Relaxed point defects in Zr3NbC4 (R-3m)

Each is one defect in a periodic cell, named by the atoms that it adds and removes. Nearby atoms may have rearranged, and its site needn't be the most stable one. Unless it was free, the lattice is the bulk crystal's, which may come from another functional.

One interstitial He atom (C28HeNb7Zr21), relaxed in r2SCAN with the lattice free:
57
Lattice="-8.2336 -2.8522 0 6.5869 -5.7044 0 24.7008 -4.7537 10.7766" pbc="T T T"
He -4.932 -4.76 0.545
C 1.651 -6.666 1.338
C 4.948 -6.661 1.35
C 0.014 -3.809 1.338
C 6.592 -3.804 1.338
C 8.186 -6.627 1.383
C 3.3 -3.874 1.384
C -3.229 -3.777 1.383
Zr 3.308 -7.617 2.707
Zr 6.596 -7.603 2.707
Zr 1.66 -4.764 2.706
Zr 4.94 -4.762 2.707
Zr 8.235 -4.762 2.706
Zr 6.596 -1.9 2.706
Zr 9.888 -7.612 2.802
C 8.24 -8.565 4.105
C 11.538 -8.562 4.105
C 3.299 -5.717 4.106
C 6.59 -5.705 4.106
C 9.886 -5.708 4.105
C 13.188 -5.708 4.106
C 8.241 -2.858 4.101
Nb 9.888 -9.523 5.373
Nb 13.174 -9.513 5.357
Nb 8.233 -6.655 5.373
Nb 11.544 -6.656 5.373
Nb 14.832 -6.655 5.357
Nb 9.892 -3.815 5.357
Nb 13.182 -3.809 5.35
C 14.829 -10.464 6.621
C 9.888 -7.612 6.626
C 13.181 -7.613 6.621
C 16.474 -7.611 6.621
C 19.767 -7.606 6.609
C 11.531 -4.764 6.609
C 14.834 -4.761 6.609
Zr 16.469 -11.418 8.008
Zr 14.828 -8.563 8.003
Zr 18.13 -8.57 8.004
Zr 21.405 -8.566 8.004
Zr 13.184 -5.699 8.004
Zr 16.481 -5.714 8.008
Zr 19.769 -5.704 8.008
C 19.768 -9.513 9.239
C 16.47 -9.524 9.373
C 23.059 -9.524 9.372
C 26.347 -9.505 9.372
C 14.84 -6.66 9.373
C 18.133 -6.658 9.372
C 21.408 -6.652 9.373
Zr 21.469 -10.494 10.727
Zr 24.709 -10.464 10.744
Zr 26.302 -7.644 10.727
Zr 19.767 -7.55 10.727
Zr 28.009 -10.454 10.757
Zr 16.48 -7.623 10.757
Zr 23.05 -7.611 10.757

One interstitial F atom (C32FNb8Zr24), relaxed in r2SCAN with the lattice free:
65
Lattice="13.2494 0.0065 0.0243 19.8712 -5.7354 0.0318 39.7234 -9.5648 -10.682" pbc="T T T"
C 44.713 -10.505 -9.367
C 48.027 -10.524 -9.355
C 52.968 -13.362 -9.294
C 56.301 -13.37 -9.344
C 59.609 -13.384 -9.336
C 62.924 -13.373 -9.329
C 51.331 -10.527 -9.303
C 54.622 -10.522 -9.289
Zr 49.589 -11.423 -8.103
Zr 44.709 -8.697 -8.101
Zr 46.349 -11.475 -8.004
Zr 56.311 -11.474 -7.984
Zr 34.772 -8.599 -8.01
Zr 38.084 -8.594 -8.038
Zr 41.386 -8.585 -8.011
Zr 53.07 -11.42 -7.883
F 31.152 -6.865 -6.886
C 34.937 -6.761 -6.652
C 46.369 -9.568 -6.61
C 49.692 -9.575 -6.604
C 43.068 -9.516 -6.596
C 39.723 -9.378 -6.631
C 28.165 -6.697 -6.637
C 38.107 -6.671 -6.628
C 33.02 -5.799 -5.601
Nb 39.71 -7.663 -5.394
Nb 36.458 -7.514 -5.381
Nb 28.184 -4.878 -5.368
Nb 41.562 -10.487 -5.344
Nb 44.77 -10.458 -5.344
Nb 51.186 -10.237 -5.264
Nb 33.285 -7.91 -5.282
Nb 42.893 -7.726 -5.267
C 33.126 -5.716 -4.209
C 34.78 -8.615 -4.076
C 38.088 -8.579 -4.087
C 41.451 -8.574 -4.085
C 44.75 -8.594 -4.118
C 23.211 -5.712 -4.11
C 26.518 -5.707 -4.1
C 29.824 -5.722 -4.139
Zr 24.864 -6.665 -2.739
Zr 28.156 -6.682 -2.715
Zr 31.444 -6.692 -2.733
Zr 34.814 -6.685 -2.673
Zr 16.554 -3.795 -2.711
Zr 19.901 -3.792 -2.717
Zr 23.226 -3.826 -2.703
Zr 26.518 -3.828 -2.668
C 18.237 -4.787 -1.393
C 21.534 -4.779 -1.392
C 24.854 -4.76 -1.37
C 28.166 -4.77 -1.353
C 9.965 -1.894 -1.41
C 13.269 -1.894 -1.39
C 16.564 -1.892 -1.39
C 19.889 -1.904 -1.392
Zr 19.88 -5.721 -0.024
Zr 23.193 -5.733 -0.021
Zr 26.517 -5.733 -0.023
Zr 29.828 -5.709 -0.02
Zr 11.619 -2.854 -0.006
Zr 14.916 -2.854 0.003
Zr 18.229 -2.861 -0.031
Zr 21.54 -2.856 -0.032

One interstitial B atom (BC32Nb8Zr24), relaxed in r2SCAN with the lattice free:
65
Lattice="-13.1382 0 0 19.7073 5.745 -0.0171 -39.4147 -9.5428 -10.7421" pbc="T T T"
Zr -41.049 -6.661 -10.749
Zr -37.766 -6.661 -10.749
Zr -34.482 -6.667 -10.746
Zr -31.195 -6.667 -10.746
Zr -26.269 -3.805 -10.731
C -42.71 -7.61 -9.36
C -39.408 -7.637 -9.385
C -36.105 -7.61 -9.36
C -32.839 -7.607 -9.376
C -27.923 -4.753 -9.369
C -24.616 -4.753 -9.369
C -34.485 -4.747 -9.395
C -31.192 -4.747 -9.395
Zr -32.839 -5.652 -8.127
Zr -36.123 -5.69 -8.042
Zr -29.554 -5.69 -8.042
Zr -26.269 -5.731 -8.018
Zr -24.637 -2.85 -8.022
Zr -21.355 -2.813 -8.048
Zr -18.046 -2.813 -8.048
Zr -14.764 -2.85 -8.022
C -26.269 -3.9 -6.656
C -19.7 -3.682 -6.666
C -29.538 -3.793 -6.635
C -23.001 -3.793 -6.635
C -18.024 -0.94 -6.649
C -8.239 -0.94 -6.649
C -14.585 -0.886 -6.525
C -11.677 -0.886 -6.525
B -13.131 -0.318 -5.801
Nb -31.06 -4.622 -5.374
Nb -21.479 -4.622 -5.374
Nb -19.7 -1.94 -5.396
Nb -16.417 -1.855 -5.372
Nb -9.845 -1.855 -5.372
Nb -8.196 0.878 -5.367
Nb -4.928 0.878 -5.367
Nb -13.131 -2.355 -5.254
C -13.131 -0.023 -4.256
C -24.63 -2.922 -4.07
C -14.771 -2.922 -4.07
C -21.371 -2.844 -4.105
C -18.03 -2.844 -4.105
C -9.854 0.027 -4.117
C -6.562 -0.017 -4.101
C -3.27 0.027 -4.117
Zr -18.057 -0.96 -2.718
Zr -14.784 -0.956 -2.725
Zr -11.478 -0.956 -2.725
Zr -8.205 -0.96 -2.718
Zr -6.562 1.865 -2.652
Zr -3.286 1.921 -2.717
Zr 0.007 1.944 -2.741
Zr 3.3 1.921 -2.717
C -8.207 0.956 -1.356
C -4.917 0.956 -1.356
C -1.625 0.95 -1.39
C 1.639 0.95 -1.39
C 0.007 3.817 -1.384
C 3.299 3.845 -1.387
C 6.576 3.832 -1.392
C 9.853 3.845 -1.387
Zr -9.844 0.007 -0.001
Zr -3.28 0.007 -0.001
Zr 0.007 0.024 -0.035

One interstitial O atom (C32Nb8OZr24), relaxed in r2SCAN with the lattice free:
65
Lattice="-13.2069 0 0 19.8104 5.7083 0.002 -39.6208 -9.5176 -10.7962" pbc="T T T"
Zr -32.991 -3.844 -10.76
Zr -23.135 -3.844 -10.76
Zr -41.27 -6.629 -10.674
C -42.916 -7.612 -9.412
C -39.624 -7.612 -9.412
C -36.316 -7.614 -9.422
C -33.017 -7.614 -9.422
C -34.666 -4.767 -9.423
C -31.364 -4.754 -9.415
C -28.063 -4.756 -9.405
C -24.761 -4.754 -9.415
Zr -36.314 -5.715 -8.053
Zr -33.018 -5.715 -8.053
Zr -24.767 -2.852 -8.056
Zr -18.152 -2.852 -8.056
Zr -14.856 -2.852 -8.064
Zr -29.721 -5.703 -8.041
Zr -26.405 -5.703 -8.041
Zr -21.459 -2.858 -8.045
C -29.712 -3.808 -6.668
C -26.414 -3.808 -6.668
C -23.114 -3.811 -6.673
C -19.805 -3.811 -6.673
C -14.856 -0.955 -6.67
C -8.253 -0.954 -6.67
C -18.161 -0.949 -6.667
C -11.551 -0.949 -6.667
Nb -31.35 -4.765 -5.424
Nb -28.063 -4.751 -5.411
Nb -24.776 -4.765 -5.424
Nb -21.459 -4.726 -5.408
Nb -19.819 -1.895 -5.418
Nb -16.496 -1.897 -5.418
Nb -13.216 -1.897 -5.418
Nb -9.893 -1.895 -5.418
C -24.783 -2.862 -4.151
C -18.136 -2.862 -4.151
C -21.459 -2.839 -4.247
C -13.192 0.002 -4.153
C -3.313 0.002 -4.153
C -14.856 -2.858 -4.146
C -9.894 -0.012 -4.143
C -6.611 -0.012 -4.143
Zr -14.856 -1.001 -2.77
Zr -6.623 1.896 -2.751
Zr -3.426 1.876 -2.811
Zr 0.128 1.876 -2.811
Zr 3.325 1.896 -2.751
Zr -18.167 -0.965 -2.741
Zr -11.545 -0.965 -2.741
Zr -8.253 -0.942 -2.748
O -1.649 2.095 -1.798
C -8.253 0.942 -1.392
C -4.952 0.961 -1.394
C 1.654 0.961 -1.394
C 3.314 3.798 -1.383
C 6.595 3.798 -1.383
C 0.081 3.877 -1.361
C 9.828 3.877 -1.361
C -1.649 0.793 -1.32
Zr 4.954 2.849 -0.006
Zr 1.652 2.857 -0.008
Zr 8.257 2.857 -0.008
Zr 9.903 5.705 -0.001
Zr 13.213 5.705 -0.001

One interstitial Zn atom (C32Nb8ZnZr24), relaxed in r2SCAN with the lattice free:
65
Lattice="-13.2382 0 0 19.8573 5.7433 -0.0006 -39.7146 -9.5712 -10.84" pbc="T T T"
Zr -41.354 -6.697 -10.799
Zr -38.053 -6.71 -10.833
Zr -34.755 -6.71 -10.833
Zr -31.454 -6.697 -10.799
Zr -23.166 -3.858 -10.793
Zr -33.087 -3.834 -10.824
Zr -26.483 -3.834 -10.824
C -39.713 -7.673 -9.467
C -33.095 -7.673 -9.467
C -36.404 -7.648 -9.476
C -34.748 -4.794 -9.459
C -31.437 -4.791 -9.477
C -28.132 -4.791 -9.477
C -24.822 -4.794 -9.459
C -43.023 -7.667 -9.444
Zr -29.785 -5.702 -8.159
Zr -33.05 -5.771 -8.124
Zr -26.52 -5.771 -8.124
Zr -36.404 -5.747 -8.102
Zr -24.815 -2.89 -8.094
Zr -21.516 -2.89 -8.094
Zr -18.193 -2.867 -8.097
Zr -14.9 -2.867 -8.097
C -23.166 -3.834 -6.836
C -26.508 -3.863 -6.712
C -19.823 -3.863 -6.712
C -29.785 -3.803 -6.719
C -18.241 -0.986 -6.708
C -14.853 -0.986 -6.708
C -11.542 -0.937 -6.72
C -8.313 -0.937 -6.72
Nb -9.928 -1.527 -5.523
Nb -5.329 0.722 -5.498
Nb -1.288 0.722 -5.498
Nb -31.356 -4.713 -5.439
Nb -28.214 -4.713 -5.439
Nb -19.868 -2.05 -5.397
Nb -13.225 -2.05 -5.397
Nb -16.547 -1.855 -5.414
Zn -23.166 -3.854 -4.902
C -24.849 -2.885 -4.15
C -21.482 -2.885 -4.15
C -3.308 -0.052 -4.167
C -18.214 -2.865 -4.14
C -14.879 -2.865 -4.14
C -13.192 -0.042 -4.129
C -6.663 -0.042 -4.129
C -9.928 0.054 -4.114
Zr 3.311 1.926 -2.758
Zr -18.211 -0.982 -2.715
Zr -14.883 -0.982 -2.715
Zr -11.574 -0.955 -2.737
Zr -8.281 -0.955 -2.737
Zr -6.629 1.9 -2.705
Zr 0.012 1.9 -2.705
Zr -3.308 1.911 -2.473
C -8.268 0.949 -1.381
C -4.968 0.943 -1.351
C -1.649 0.943 -1.351
C 1.651 0.949 -1.381
C 0.003 3.812 -1.386
C 3.311 3.844 -1.38
C 6.618 3.812 -1.386
C 9.93 3.816 -1.345
Zr -9.928 0.012 -0.005
